Relaxed crystal structures

Ba5Cu40P20Cl (I4/m), no spin, relaxed in r2SCAN:
{"group": "I4/m", "cell": {"a": 10.221, "c": 19.477}, "sites": [["Ba", "2a", 0, 0, 0], ["Ba", "4e", 0, 0, 0.1905], ["Ba", "4e", 0, 0, 0.3651], ["Cu", "8h", 0.0025, 0.3668, 0], ["Cu", "16i", 0.011, 0.3647, 0.1986], ["Cu", "16i", 0.0155, 0.3622, 0.3989], ["Cu", "8h", 0.23, 0.6697, 0], ["Cu", "16i", 0.2278, 0.6606, 0.2014], ["Cu", "16i", 0.2258, 0.6557, 0.4014], ["P", "8h", 0.2164, 0.4221, 0], ["P", "16i", 0.2276, 0.4208, 0.2016], ["P", "16i", 0.2338, 0.4188, 0.4002], ["Cl", "2b", 0, 0, 0.5]]}

C3P4 (P-43m), no spin, relaxed in r2SCAN:
{"group": "P-43m", "cell": {"a": 4.196}, "sites": [["C", "3c", 0, 0.5, 0.5], ["P", "4e", 0.2251, 0.2251, 0.2251]]}

BP (F-43m), no spin, relaxed in r2SCAN:
{"group": "F-43m", "cell": {"a": 4.537}, "sites": [["B", "4a", 0, 0, 0], ["P", "4c", 0.25, 0.25, 0.25]]}
